Relaxed structures from a DFT study of these cases:
- tricarbonyl(cycloheptatriene)molybdenum adsorbed on a full inhibitor layer of (dimethylamino)trimethylsilane (bound by SiMe3(NMe2) + H* → SiC3H9* + C2H7N; 2.7 per nm²) on amorphous Al2O3 with 7.2 OH per nm²
- the reaction Mo(cht)(CO)3 → Mo(cht)(CO)2* + CO (Mo(cht)(CO)3 = tricarbonyl(cycloheptatriene)molybdenum) at a full inhibitor layer of (dimethylamino)trimethylsilane (bound by SiMe3(NMe2) + H* → SiC3H9* + C2H7N; 2.7 per nm²) on amorphous Al2O3 with 7.2 OH per nm²
- tricarbonyl(cycloheptatriene)molybdenum adsorbed on a full inhibitor layer of (dimethylamino)trimethylsilane (bound by SiMe3(NMe2) + H* → SiC3H9* + C2H7N; 2.7 per nm²), less one molecule per cell, on amorphous Al2O3 with 7.2 OH per nm²
- the reaction Mo(cht)(CO)3 → Mo(cht)(CO)2* + CO (Mo(cht)(CO)3 = tricarbonyl(cycloheptatriene)molybdenum) at a full inhibitor layer of (dimethylamino)trimethylsilane (bound by SiMe3(NMe2) + H* → SiC3H9* + C2H7N; 2.7 per nm²), less one molecule per cell, on amorphous Al2O3 with 7.2 OH per nm²

They can include metastable forms and reference structures, such as a clean host or a free molecule. Learned potentials proposed many of the starting structures, and made any amorphous part.

A slab (Al36C19H46MoO64Si3), relaxed in r2SCAN+rVV10 with the first 52 atoms held:
169
Lattice="10.3634 0 0 -0.0736 10.699 0 0 0 32.5" pbc="T T F"
H 0.559 4.656 6
H 9.607 0.713 6.199
H 5.632 10.403 6.731
O 0.467 5.129 6.829
O 9.748 10.666 6.761
H 9.216 6.821 7.071
O 5.081 10.394 7.52
H 5.85 3.325 7.611
H 1.074 0.032 7.696
O 8.667 6.339 7.703
O 9.895 2.857 7.856
O 7.309 9.059 7.923
O 7.394 1.112 8.008
O 5.21 2.731 8.013
O 2.407 3.369 8.13
Al 9.449 4.684 8.081
Al 1.776 5.05 8.104
O 2.843 6.349 8.106
Al 8.641 10.293 8.097
O 1.708 0.529 8.281
Al 1.059 2.227 8.485
Al 5.694 1.061 8.626
O 7.882 4.029 8.639
O 9.609 8.793 8.656
Al 8.473 2.212 8.85
Al 5.698 9.097 8.78
Al 8.071 7.672 8.858
O 3.776 9.044 9.201
Al 3.864 3.176 9.336
O 0.419 4.942 9.326
O 9.387 0.712 9.424
Al 3.141 7.388 9.432
O 4.031 1.361 9.509
O 6.329 7.542 9.528
Al 2.936 10.63 9.5
O 5.972 10.427 9.972
Al 6.879 4.149 10.114
O 0.801 2.328 10.245
O 5.134 4.168 10.174
Al 10.305 8.272 10.16
O 1.593 7.613 10.329
O 9.011 7.104 10.36
O 7.605 2.534 10.503
O 2.728 4.054 10.619
Al 0.226 0.58 10.739
O 4.096 6.629 10.674
Al 0.954 4.024 10.781
O 1.936 10.629 10.955
O 7.274 5.504 11.122
Al 5.875 6.843 11.183
O 9.971 9.604 11.252
Al 4.009 4.947 11.604
Al 5.877 10.112 11.642
Al 8.887 5.927 11.724
O 10.064 4.536 11.961
Al 8.012 1.803 12.084
Al 1.997 7.296 12.074
O 9.734 1.313 12.221
O 6.355 8.444 12.213
O 2.467 5.661 12.531
O 4.377 10.554 12.503
O 6.874 0.545 12.584
O 5.244 5.952 12.608
O 0.292 7.456 12.671
Al 2.534 10.403 12.696
O 4.507 3.558 12.759
Al 10.092 9.149 12.904
O 2.747 8.554 13.062
O 7.644 3.096 13.188
O 2.301 1.441 13.326
O 8.638 5.946 13.523
O 0.87 10.253 13.55
Al 0.356 1.231 13.748
Al 6.03 3.374 13.741
Al 3.53 2.543 13.788
Al 9.659 4.361 13.843
Al 7.074 8.481 13.894
Al 5.354 0.222 14.032
O 8.816 8.648 13.964
Al 2.26 5.421 14.26
Al 5.177 6.136 14.311
Al 9.956 7.035 14.421
O 5.104 1.916 14.509
O 0.2 2.878 14.455
O 0.564 5.507 14.542
O 2.595 3.741 14.729
H 1.643 3.365 14.802
O 3.521 6.559 14.798
O 6.598 9.977 14.804
O 6.02 4.693 14.892
O 6.497 7.147 14.862
Al 2.879 8.32 14.937
O 3.867 10.007 14.922
O 9.362 0.857 15
O 1.036 8.029 15.17
O 8.641 4.148 15.361
Al 7.601 5.629 15.421
Al 7.992 10.622 15.723
Al 9.173 2.517 15.774
O 8.955 6.815 15.931
H 3.88 10.092 15.89
H 0.902 8.145 16.12
H 6.57 1.849 16.157
O 7.445 1.548 16.446
H 1.923 1.816 16.384
H 8.659 7.635 16.365
O 3.127 8.402 16.696
O 8.438 9.478 16.921
H 0.578 5.249 17.126
H 4.669 5.401 17.106
H 2.943 3.038 17.154
H 2.906 5.402 17.208
O 7.087 5.429 17.24
H 0.724 0.095 17.316
C 2.18 2.283 17.339
H 6.171 7.924 17.295
O 9.673 2.417 17.483
C 7.299 4.333 17.749
C 3.819 5.743 17.696
H 1.228 9.182 17.722
Si 3.808 7.605 17.948
H 2.612 1.503 17.967
H 4.95 2.72 18.059
C 0.546 4.857 18.146
C 0.608 10.008 18.07
Si 0.688 3.008 18.224
C 5.565 8.179 18.165
H 5.636 9.258 18.317
Si 9.197 9.554 18.382
H 4.436 0.482 18.524
Mo 7.636 2.742 18.528
H 9.929 5.115 18.553
H 9.532 7.133 18.605
H 3.872 5.234 18.664
H 1.301 5.359 18.752
C 5.43 2.335 18.955
H 6.017 7.693 19.033
H 1.097 10.381 18.972
H 7.434 0.356 19.098
C 9.1 7.911 19.237
C 4.998 0.988 19.308
C 8.464 0.184 19.435
H 9.064 1.101 19.422
H 1.826 7.572 19.474
H 8.08 7.612 19.477
C 2.856 7.933 19.528
H 5.635 4.341 19.635
H 2.818 8.995 19.78
C 5.833 3.31 19.909
C 0.872 2.505 20.012
C 8.169 3.799 20.052
H 0.861 1.426 20.169
H 9.673 7.931 20.168
H 1.868 2.852 20.311
C 5.213 0.261 20.432
H 3.341 7.412 20.36
H 4.759 9.943 20.43
H 8.309 10.595 20.483
H 0.154 2.965 20.689
O 8.466 4.484 20.943
C 5.687 3.098 21.402
C 6.016 0.623 21.577
H 4.605 3.078 21.606
H 6.08 3.977 21.916
C 6.306 1.867 21.982
H 6.356 10.49 22.142
H 6.981 1.999 22.821
O 8.338 6.517 25.194
C 9.029 7.037 25.916

A slab (Al36C18H46MoO63Si3), relaxed in r2SCAN+rVV10 with the first 52 atoms held:
167
Lattice="10.3634 0 0 -0.0736 10.699 0 0 0 32.5" pbc="T T F"
H 0.559 4.656 6
H 9.607 0.713 6.199
H 5.632 10.403 6.731
O 0.467 5.129 6.829
O 9.748 10.666 6.761
H 9.216 6.821 7.071
O 5.081 10.394 7.52
H 5.85 3.325 7.611
H 1.074 0.032 7.696
O 8.667 6.339 7.703
O 9.895 2.857 7.856
O 7.309 9.059 7.923
O 7.394 1.112 8.008
O 5.21 2.731 8.013
O 2.407 3.369 8.13
Al 9.449 4.684 8.081
Al 1.776 5.05 8.104
O 2.843 6.349 8.106
Al 8.641 10.293 8.097
O 1.708 0.529 8.281
Al 1.059 2.227 8.485
Al 5.694 1.061 8.626
O 7.882 4.029 8.639
O 9.609 8.793 8.656
Al 8.473 2.212 8.85
Al 5.698 9.097 8.78
Al 8.071 7.672 8.858
O 3.776 9.044 9.201
Al 3.864 3.176 9.336
O 0.419 4.942 9.326
O 9.387 0.712 9.424
Al 3.141 7.388 9.432
O 4.031 1.361 9.509
O 6.329 7.542 9.528
Al 2.936 10.63 9.5
O 5.972 10.427 9.972
Al 6.879 4.149 10.114
O 0.801 2.328 10.245
O 5.134 4.168 10.174
Al 10.305 8.272 10.16
O 1.593 7.613 10.329
O 9.011 7.104 10.36
O 7.605 2.534 10.503
O 2.728 4.054 10.619
Al 0.226 0.58 10.739
O 4.096 6.629 10.674
Al 0.954 4.024 10.781
O 1.936 10.629 10.955
O 7.274 5.504 11.122
Al 5.875 6.843 11.183
O 9.971 9.604 11.252
Al 4.009 4.947 11.604
Al 5.878 10.113 11.642
Al 8.887 5.927 11.724
O 10.064 4.537 11.962
Al 8.012 1.803 12.084
Al 1.998 7.296 12.074
O 9.734 1.313 12.221
O 6.355 8.444 12.213
O 2.467 5.661 12.532
O 4.377 10.554 12.503
O 6.874 0.545 12.584
O 5.244 5.952 12.608
O 0.293 7.457 12.672
Al 2.534 10.404 12.695
O 4.508 3.558 12.759
Al 10.092 9.15 12.905
O 2.747 8.554 13.062
O 7.644 3.095 13.189
O 2.301 1.442 13.324
O 8.638 5.946 13.523
O 0.87 10.253 13.551
Al 0.357 1.231 13.748
Al 6.03 3.374 13.741
Al 3.53 2.543 13.787
Al 9.66 4.362 13.843
Al 7.074 8.48 13.893
Al 5.353 0.222 14.032
O 8.816 8.649 13.965
Al 2.261 5.421 14.26
Al 5.177 6.136 14.311
Al 9.956 7.035 14.421
O 5.104 1.916 14.509
O 0.2 2.878 14.455
O 0.565 5.507 14.543
O 2.595 3.74 14.73
H 1.643 3.365 14.803
O 3.522 6.56 14.797
O 6.598 9.977 14.804
O 6.019 4.693 14.892
O 6.497 7.147 14.862
Al 2.878 8.321 14.937
O 3.866 10.008 14.922
O 9.363 0.857 15.001
O 1.036 8.03 15.171
O 8.641 4.149 15.361
Al 7.601 5.629 15.422
Al 7.993 10.62 15.722
Al 9.171 2.517 15.775
O 8.955 6.815 15.931
H 3.878 10.093 15.89
H 0.903 8.146 16.121
H 6.569 1.846 16.151
O 7.443 1.548 16.443
H 1.916 1.817 16.391
H 8.659 7.636 16.365
O 3.127 8.403 16.696
O 8.438 9.476 16.921
H 0.563 5.251 17.14
H 4.659 5.393 17.104
H 2.935 3.039 17.162
H 2.894 5.403 17.191
O 7.086 5.429 17.24
H 0.717 0.1 17.325
C 2.173 2.282 17.346
H 6.164 7.922 17.299
O 9.667 2.417 17.486
C 7.297 4.332 17.749
C 3.804 5.737 17.688
H 1.227 9.188 17.729
Si 3.8 7.598 17.947
H 2.606 1.503 17.974
H 4.951 2.711 18.029
C 0.603 10.011 18.078
Si 0.68 3.007 18.232
C 0.54 4.855 18.159
C 5.559 8.163 18.173
H 5.635 9.238 18.346
Si 9.193 9.549 18.384
H 4.44 0.473 18.501
Mo 7.629 2.741 18.527
H 9.927 5.11 18.576
H 9.54 7.128 18.597
H 3.845 5.225 18.655
H 1.3 5.355 18.76
C 5.421 2.333 18.934
H 6.009 7.658 19.032
H 1.09 10.385 18.981
H 7.413 0.321 19.112
C 9.099 7.901 19.229
C 4.991 0.986 19.289
C 8.45 0.169 19.439
H 9.033 1.097 19.414
H 1.813 7.567 19.466
H 8.078 7.597 19.457
C 2.845 7.921 19.527
H 5.608 4.343 19.604
H 2.812 8.981 19.787
C 5.808 3.315 19.886
C 0.857 2.503 20.02
C 8.151 3.786 20.062
H 0.787 1.427 20.187
H 9.664 7.921 20.165
H 1.873 2.797 20.31
C 5.196 0.267 20.42
H 3.324 7.39 20.355
H 4.746 9.948 20.421
H 8.314 10.586 20.49
H 0.168 3.006 20.697
O 8.439 4.462 20.963
C 5.648 3.112 21.378
C 5.988 0.639 21.57
H 4.563 3.088 21.571
H 6.03 3.995 21.891
C 6.268 1.887 21.971
H 6.327 10.512 22.144
H 6.934 2.027 22.816

A slab (Al36C16H38MoO64Si2), relaxed in r2SCAN+rVV10 with the first 52 atoms held:
157
Lattice="10.3634 0 0 -0.0736 10.699 0 0 0 30" pbc="T T F"
H 0.559 4.656 6
H 9.607 0.713 6.199
H 5.632 10.403 6.731
O 0.467 5.129 6.829
O 9.748 10.666 6.761
H 9.216 6.821 7.071
O 5.081 10.394 7.52
H 5.85 3.325 7.611
H 1.074 0.032 7.696
O 8.667 6.339 7.703
O 9.895 2.857 7.856
O 7.309 9.059 7.923
O 7.394 1.112 8.008
O 5.21 2.731 8.013
O 2.407 3.369 8.13
Al 9.449 4.684 8.081
Al 1.776 5.05 8.104
O 2.843 6.349 8.106
Al 8.641 10.293 8.097
O 1.708 0.529 8.281
Al 1.059 2.227 8.485
Al 5.694 1.061 8.626
O 7.882 4.029 8.639
O 9.609 8.793 8.656
Al 8.473 2.212 8.85
Al 5.698 9.097 8.78
Al 8.071 7.672 8.858
O 3.776 9.044 9.201
Al 3.864 3.176 9.336
O 0.419 4.942 9.326
O 9.387 0.712 9.424
Al 3.141 7.388 9.432
O 4.031 1.361 9.509
O 6.329 7.542 9.528
Al 2.936 10.63 9.5
O 5.972 10.427 9.972
Al 6.879 4.149 10.114
O 0.801 2.328 10.245
O 5.134 4.168 10.174
Al 10.305 8.272 10.16
O 1.593 7.613 10.329
O 9.011 7.104 10.36
O 7.605 2.534 10.503
O 2.728 4.054 10.619
Al 0.226 0.58 10.739
O 4.096 6.629 10.674
Al 0.954 4.024 10.781
O 1.936 10.629 10.955
O 7.274 5.504 11.122
Al 5.875 6.843 11.183
O 9.971 9.604 11.252
Al 4.009 4.947 11.604
Al 5.887 10.121 11.643
Al 8.884 5.928 11.719
O 10.054 4.547 11.95
Al 8.022 1.817 12.091
Al 2 7.278 12.073
O 9.736 1.301 12.216
O 6.372 8.453 12.204
O 4.388 10.547 12.508
O 6.874 0.564 12.587
O 2.478 5.651 12.553
O 5.24 5.971 12.611
O 0.291 7.451 12.666
Al 2.551 10.399 12.683
O 4.511 3.588 12.795
Al 10.099 9.151 12.9
O 2.77 8.529 13.056
O 7.659 3.119 13.196
O 2.31 1.437 13.313
O 8.614 5.936 13.533
O 0.902 10.233 13.528
Al 0.384 1.22 13.734
Al 3.525 2.545 13.796
Al 6.041 3.343 13.793
Al 9.642 4.341 13.835
Al 7.081 8.495 13.885
Al 5.378 0.232 14.038
O 8.828 8.635 13.963
Al 2.253 5.385 14.282
Al 5.174 6.129 14.312
O 0.196 2.885 14.378
Al 9.971 7.035 14.412
O 5.082 1.91 14.499
O 0.551 5.503 14.51
H 1.608 3.333 14.805
O 2.572 3.703 14.777
O 6.498 7.154 14.84
O 6.631 9.984 14.802
O 6.046 4.705 14.913
O 3.522 6.515 14.856
Al 2.893 8.315 14.908
O 3.899 9.983 14.922
O 9.464 0.82 14.993
O 1.052 8.018 15.168
Al 7.635 5.642 15.299
O 8.656 4.167 15.41
Al 8.048 10.644 15.693
Al 9.255 2.513 15.793
O 8.953 6.815 15.927
H 3.965 10.026 15.89
H 0.945 8.097 16.125
O 7.625 1.598 16.287
H 8.65 7.654 16.324
O 3.163 8.412 16.69
H 6.891 1.925 16.808
O 8.45 9.481 16.917
H 0.354 5.522 17.025
H 3.44 7.561 17.037
H 1.966 4.786 17.059
O 10.14 2.525 17.28
O 6.966 5.706 17.263
H 0.737 0.364 17.714
O 4.117 3.587 17.726
C 1.096 5.042 17.667
H 1.244 9.39 17.71
C 6.259 5.874 18.186
C 0.602 10.103 18.233
Si 0.329 3.517 18.433
H 1.414 5.765 18.42
Si 9.187 9.572 18.384
C 4.313 4.451 18.463
H 9.72 7.156 18.568
H 4.32 8.845 18.758
H 2.319 2.087 18.924
H 8.505 1.12 19.006
H 8.537 4.61 18.989
H 2.392 7.591 19.005
C 9.161 7.874 19.174
H 1.037 10.241 19.229
H 8.16 7.456 19.304
C 8.349 0.126 19.435
C 1.564 2.607 19.514
H 7.197 10.645 19.466
C 9.311 4.092 19.558
Mo 4.995 5.898 19.64
C 4.318 8.18 19.615
C 3.156 7.408 19.753
H 6.393 8.56 19.895
H 1.049 1.865 20.13
H 8.845 3.254 20.079
H 2.086 3.292 20.19
H 9.636 7.912 20.16
H 9.677 4.79 20.318
C 5.54 8.071 20.35
H 2.064 5.706 20.428
H 8.714 0.148 20.465
C 6.001 4.502 20.622
C 2.907 6.342 20.677
O 6.518 3.722 21.29
C 5.779 7.284 21.462
C 3.696 5.954 21.739
H 6.81 7.211 21.788
H 3.424 5.027 22.231
C 4.708 6.836 22.43
H 4.218 7.701 22.895
H 5.177 6.265 23.231

A slab (Al36C16H38MoO64Si2), relaxed in r2SCAN+rVV10 with the first 52 atoms held:
157
Lattice="10.3634 0 0 -0.0736 10.699 0 0 0 30" pbc="T T F"
H 0.559 4.656 6
H 9.607 0.713 6.199
H 5.632 10.403 6.731
O 0.467 5.129 6.829
O 9.748 10.666 6.761
H 9.216 6.821 7.071
O 5.081 10.394 7.52
H 5.85 3.325 7.611
H 1.074 0.032 7.696
O 8.667 6.339 7.703
O 9.895 2.857 7.856
O 7.309 9.059 7.923
O 7.394 1.112 8.008
O 5.21 2.731 8.013
O 2.407 3.369 8.13
Al 9.449 4.684 8.081
Al 1.776 5.05 8.104
O 2.843 6.349 8.106
Al 8.641 10.293 8.097
O 1.708 0.529 8.281
Al 1.059 2.227 8.485
Al 5.694 1.061 8.626
O 7.882 4.029 8.639
O 9.609 8.793 8.656
Al 8.473 2.212 8.85
Al 5.698 9.097 8.78
Al 8.071 7.672 8.858
O 3.776 9.044 9.201
Al 3.864 3.176 9.336
O 0.419 4.942 9.326
O 9.387 0.712 9.424
Al 3.141 7.388 9.432
O 4.031 1.361 9.509
O 6.329 7.542 9.528
Al 2.936 10.63 9.5
O 5.972 10.427 9.972
Al 6.879 4.149 10.114
O 0.801 2.328 10.245
O 5.134 4.168 10.174
Al 10.305 8.272 10.16
O 1.593 7.613 10.329
O 9.011 7.104 10.36
O 7.605 2.534 10.503
O 2.728 4.054 10.619
Al 0.226 0.58 10.739
O 4.096 6.629 10.674
Al 0.954 4.024 10.781
O 1.936 10.629 10.955
O 7.274 5.504 11.122
Al 5.875 6.843 11.183
O 9.971 9.604 11.252
Al 4.009 4.947 11.604
Al 5.882 10.126 11.647
Al 8.885 5.928 11.718
O 10.054 4.547 11.952
Al 8.02 1.816 12.092
Al 1.998 7.276 12.073
O 9.738 1.309 12.209
O 6.368 8.453 12.199
O 4.386 10.545 12.523
O 6.876 0.563 12.587
O 2.477 5.648 12.553
O 5.242 5.968 12.608
O 0.289 7.448 12.664
Al 2.547 10.397 12.685
O 4.512 3.589 12.8
Al 10.099 9.15 12.899
O 2.763 8.528 13.059
O 7.657 3.116 13.202
O 2.304 1.437 13.31
O 8.61 5.934 13.532
O 0.896 10.235 13.532
Al 0.378 1.226 13.729
Al 3.522 2.542 13.791
Al 6.04 3.334 13.805
Al 9.64 4.342 13.837
Al 7.081 8.493 13.875
O 8.828 8.625 13.955
Al 5.371 0.219 14.062
Al 2.251 5.381 14.281
Al 5.172 6.124 14.307
O 0.197 2.89 14.388
Al 9.967 7.037 14.411
O 5.071 1.904 14.503
O 0.549 5.503 14.511
H 1.601 3.33 14.804
O 2.571 3.698 14.783
O 6.492 7.154 14.832
O 6.639 9.972 14.8
O 6.043 4.704 14.921
O 3.524 6.508 14.852
Al 2.885 8.302 14.913
O 3.911 9.955 14.944
O 9.434 0.838 14.958
O 1.044 8.014 15.169
Al 7.631 5.651 15.283
O 8.645 4.173 15.411
Al 8.053 10.635 15.691
Al 9.218 2.51 15.783
O 8.944 6.81 15.926
H 3.976 9.99 15.914
H 0.968 8.032 16.133
O 7.596 1.581 16.275
H 8.671 7.653 16.335
O 3.102 8.368 16.701
H 6.949 1.827 16.936
H 0.38 5.441 16.939
O 8.576 9.5 16.889
H 3.656 7.662 17.038
H 1.961 4.676 17.167
O 10.058 2.514 17.297
O 6.88 5.816 17.31
H 0.837 0.621 17.436
H 1.478 9.686 17.381
C 1.043 4.988 17.676
O 5.617 9.911 17.825
C 0.822 10.355 17.938
C 6.398 6.403 18.206
H 0.144 7.414 18.192
Si 9.496 9.634 18.249
H 1.289 5.737 18.425
Si 0.201 3.519 18.455
C 5.575 8.96 18.474
H 3.309 5.294 18.808
H 8.357 4.559 18.885
H 8.93 7.267 18.927
H 2.473 7.494 18.882
C 9.813 7.904 18.876
H 1.307 10.524 18.907
H 2.296 2.299 19.048
H 8.636 1.04 19.075
C 8.686 0.029 19.486
C 9.129 4.108 19.511
C 1.432 2.683 19.598
C 3.653 5.9 19.635
Mo 5.491 7.346 19.638
C 3.143 7.208 19.686
H 7.597 10.395 19.704
H 10.277 7.92 19.866
H 0.982 1.847 20.137
H 8.68 3.277 20.062
H 5.097 4.391 20.063
H 9.449 4.861 20.238
H 3.222 9.257 20.243
H 1.794 3.402 20.341
H 9.234 0.078 20.431
C 4.669 5.309 20.452
C 3.528 8.267 20.569
C 7.132 7.829 20.653
O 7.978 8.057 21.4
C 5.269 5.874 21.561
C 4.355 8.181 21.669
H 6.14 5.362 21.952
H 4.661 9.116 22.124
C 4.619 6.913 22.445
H 3.694 6.524 22.888
H 5.296 7.142 23.267

A slab (Al36C16H38MoO64Si2), relaxed in r2SCAN+rVV10 with the first 52 atoms held:
157
Lattice="10.3634 0 0 -0.0736 10.699 0 0 0 30" pbc="T T F"
H 0.559 4.656 6
H 9.607 0.713 6.199
H 5.632 10.403 6.731
O 0.467 5.129 6.829
O 9.748 10.666 6.761
H 9.216 6.821 7.071
O 5.081 10.394 7.52
H 5.85 3.325 7.611
H 1.074 0.032 7.696
O 8.667 6.339 7.703
O 9.895 2.857 7.856
O 7.309 9.059 7.923
O 7.394 1.112 8.008
O 5.21 2.731 8.013
O 2.407 3.369 8.13
Al 9.449 4.684 8.081
Al 1.776 5.05 8.104
O 2.843 6.349 8.106
Al 8.641 10.293 8.097
O 1.708 0.529 8.281
Al 1.059 2.227 8.485
Al 5.694 1.061 8.626
O 7.882 4.029 8.639
O 9.609 8.793 8.656
Al 8.473 2.212 8.85
Al 5.698 9.097 8.78
Al 8.071 7.672 8.858
O 3.776 9.044 9.201
Al 3.864 3.176 9.336
O 0.419 4.942 9.326
O 9.387 0.712 9.424
Al 3.141 7.388 9.432
O 4.031 1.361 9.509
O 6.329 7.542 9.528
Al 2.936 10.63 9.5
O 5.972 10.427 9.972
Al 6.879 4.149 10.114
O 0.801 2.328 10.245
O 5.134 4.168 10.174
Al 10.305 8.272 10.16
O 1.593 7.613 10.329
O 9.011 7.104 10.36
O 7.605 2.534 10.503
O 2.728 4.054 10.619
Al 0.226 0.58 10.739
O 4.096 6.629 10.674
Al 0.954 4.024 10.781
O 1.936 10.629 10.955
O 7.274 5.504 11.122
Al 5.875 6.843 11.183
O 9.971 9.604 11.252
Al 4.009 4.947 11.604
Al 5.887 10.121 11.644
Al 8.885 5.929 11.72
O 10.054 4.548 11.95
Al 8.022 1.818 12.091
Al 1.998 7.276 12.073
O 9.736 1.302 12.215
O 6.373 8.453 12.204
O 4.388 10.547 12.508
O 6.874 0.565 12.587
O 2.477 5.65 12.553
O 5.24 5.971 12.611
O 0.29 7.449 12.665
Al 2.551 10.399 12.683
O 4.512 3.587 12.795
Al 10.099 9.15 12.901
O 2.769 8.529 13.054
O 7.66 3.12 13.197
O 2.31 1.437 13.312
O 8.613 5.936 13.533
O 0.902 10.233 13.527
Al 0.384 1.22 13.734
Al 3.525 2.545 13.796
Al 6.042 3.343 13.794
Al 9.638 4.341 13.835
Al 7.081 8.494 13.886
Al 5.378 0.232 14.038
O 8.828 8.634 13.963
Al 2.251 5.383 14.282
Al 5.173 6.129 14.313
O 0.196 2.886 14.377
Al 9.969 7.034 14.412
O 5.082 1.91 14.499
O 0.55 5.503 14.512
H 1.605 3.332 14.803
O 2.571 3.701 14.777
O 6.496 7.154 14.842
O 6.631 9.984 14.802
O 6.044 4.704 14.914
O 3.52 6.515 14.854
Al 2.892 8.314 14.906
O 3.897 9.983 14.921
O 9.464 0.82 14.992
O 1.049 8.019 15.165
Al 7.633 5.641 15.307
O 8.655 4.167 15.412
Al 8.048 10.645 15.694
Al 9.256 2.514 15.794
O 8.953 6.815 15.93
H 3.961 10.029 15.888
H 0.938 8.112 16.12
O 7.628 1.598 16.291
H 8.65 7.653 16.326
O 3.162 8.41 16.685
H 6.894 1.927 16.811
O 8.453 9.483 16.918
H 0.405 5.529 17.034
H 3.418 7.554 17.035
H 2.002 4.762 17.073
O 10.149 2.525 17.276
O 6.958 5.707 17.263
H 0.752 0.357 17.688
C 1.133 5.03 17.676
H 1.258 9.381 17.7
O 4.147 3.572 17.823
C 6.266 5.893 18.194
C 0.617 10.101 18.216
Si 0.335 3.515 18.432
H 1.459 5.737 18.44
Si 9.2 9.578 18.38
C 4.345 4.453 18.539
H 9.71 7.157 18.56
H 4.275 8.852 18.71
H 8.558 1.136 19.003
H 2.312 2.075 18.955
H 8.55 4.635 18.955
H 2.376 7.574 19.025
C 9.173 7.883 19.177
H 1.053 10.249 19.209
H 8.171 7.477 19.333
C 8.379 0.146 19.429
C 1.546 2.596 19.532
C 9.309 4.107 19.537
H 7.224 10.687 19.455
C 4.301 8.211 19.585
Mo 5.023 5.94 19.666
C 3.155 7.423 19.763
H 6.374 8.633 19.816
H 1.016 1.853 20.135
H 8.824 3.276 20.051
H 2.057 3.277 20.22
H 9.672 7.92 20.151
H 9.67 4.802 20.302
C 5.537 8.143 20.3
H 8.741 0.158 20.461
H 2.108 5.716 20.496
C 6.062 4.597 20.685
C 2.942 6.375 20.716
O 6.595 3.851 21.378
C 5.805 7.398 21.434
C 3.755 6.036 21.777
H 6.841 7.353 21.751
H 3.512 5.12 22.302
C 4.751 6.967 22.428
H 4.244 7.838 22.86
H 5.237 6.439 23.248

A slab (Al36C6H30O61Si2), relaxed in r2SCAN+rVV10 with the first 52 atoms held:
135
Lattice="10.3634 0 0 -0.0736 10.699 0 0 0 27.5" pbc="T T F"
H 0.559 4.656 6
H 9.607 0.713 6.199
H 5.632 10.403 6.731
O 0.467 5.129 6.829
O 9.748 10.666 6.761
H 9.216 6.821 7.071
O 5.081 10.394 7.52
H 5.85 3.325 7.611
H 1.074 0.032 7.696
O 8.667 6.339 7.703
O 9.895 2.857 7.856
O 7.309 9.059 7.923
O 7.394 1.112 8.008
O 5.21 2.731 8.013
O 2.407 3.369 8.13
Al 9.449 4.684 8.081
Al 1.776 5.05 8.104
O 2.843 6.349 8.106
Al 8.641 10.293 8.097
O 1.708 0.529 8.281
Al 1.059 2.227 8.485
Al 5.694 1.061 8.626
O 7.882 4.029 8.639
O 9.609 8.793 8.656
Al 8.473 2.212 8.85
Al 5.698 9.097 8.78
Al 8.071 7.672 8.858
O 3.776 9.044 9.201
Al 3.864 3.176 9.336
O 0.419 4.942 9.326
O 9.387 0.712 9.424
Al 3.141 7.388 9.432
O 4.031 1.361 9.509
O 6.329 7.542 9.528
Al 2.936 10.63 9.5
O 5.972 10.427 9.972
Al 6.879 4.149 10.114
O 0.801 2.328 10.245
O 5.134 4.168 10.174
Al 10.305 8.272 10.16
O 1.593 7.613 10.329
O 9.011 7.104 10.36
O 7.605 2.534 10.503
O 2.728 4.054 10.619
Al 0.226 0.58 10.739
O 4.096 6.629 10.674
Al 0.954 4.024 10.781
O 1.936 10.629 10.955
O 7.274 5.504 11.122
Al 5.875 6.843 11.183
O 9.971 9.604 11.252
Al 4.009 4.947 11.604
Al 5.879 10.122 11.643
Al 8.892 5.927 11.702
O 10.067 4.554 11.955
Al 8.006 1.815 12.092
Al 1.995 7.278 12.082
O 9.728 1.312 12.204
O 6.368 8.454 12.197
O 4.382 10.545 12.505
O 6.874 0.552 12.585
O 2.477 5.65 12.566
O 5.237 5.973 12.618
O 0.286 7.442 12.674
Al 2.548 10.398 12.688
O 4.49 3.602 12.81
Al 10.099 9.144 12.902
O 2.754 8.529 13.071
O 7.603 3.118 13.174
O 2.3 1.442 13.3
O 8.628 5.937 13.507
O 0.893 10.239 13.525
Al 0.378 1.226 13.717
Al 3.506 2.548 13.799
Al 6.013 3.341 13.809
Al 9.706 4.351 13.827
Al 7.075 8.52 13.876
Al 5.36 0.232 14.046
O 8.826 8.621 13.965
Al 2.261 5.392 14.3
Al 5.146 6.152 14.321
O 0.218 2.89 14.36
O 5.059 1.913 14.5
O 0.56 5.529 14.541
Al 9.963 7.056 14.451
O 2.582 3.711 14.808
O 6.502 7.152 14.802
O 6.624 9.994 14.799
O 9.433 0.839 14.948
H 1.625 3.338 14.851
O 6.04 4.725 14.93
O 3.502 6.543 14.875
Al 2.863 8.337 14.94
O 3.886 10.001 14.916
Al 7.654 5.632 15.09
O 1 8.053 15.188
O 8.65 4.164 15.345
Al 8.042 10.658 15.695
Al 9.252 2.517 15.767
O 8.863 6.76 15.938
H 3.917 10.061 15.887
H 0.838 8.37 16.086
O 7.624 1.612 16.293
H 8.555 7.6 16.332
O 3.101 8.553 16.688
O 8.461 9.477 16.881
H 7.036 1.874 17.003
H 0.642 5.598 17.13
O 10.171 2.572 17.223
H 3.061 7.792 17.267
H 2.089 4.677 17.586
H 0.643 0.338 17.914
C 1.119 5.04 17.94
H 1.126 9.357 17.963
H 8.246 4.822 18.213
Si 9.027 9.564 18.431
C 0.452 10.08 18.432
Si 0.027 3.604 18.459
H 9.412 7.127 18.645
H 1.3 5.725 18.773
H 8.288 1.126 18.996
C 8.728 4.266 19.022
H 7.8 7.55 19.223
C 8.843 7.878 19.198
H 8.062 3.452 19.32
H 6.946 10.618 19.295
C 8.091 0.122 19.378
H 0.81 10.219 19.457
H 1.787 2.261 19.585
C 0.841 2.717 19.887
H 8.818 4.943 19.873
H 9.215 7.879 20.226
H 0.202 1.922 20.277
H 8.346 0.122 20.44
H 1.049 3.41 20.706
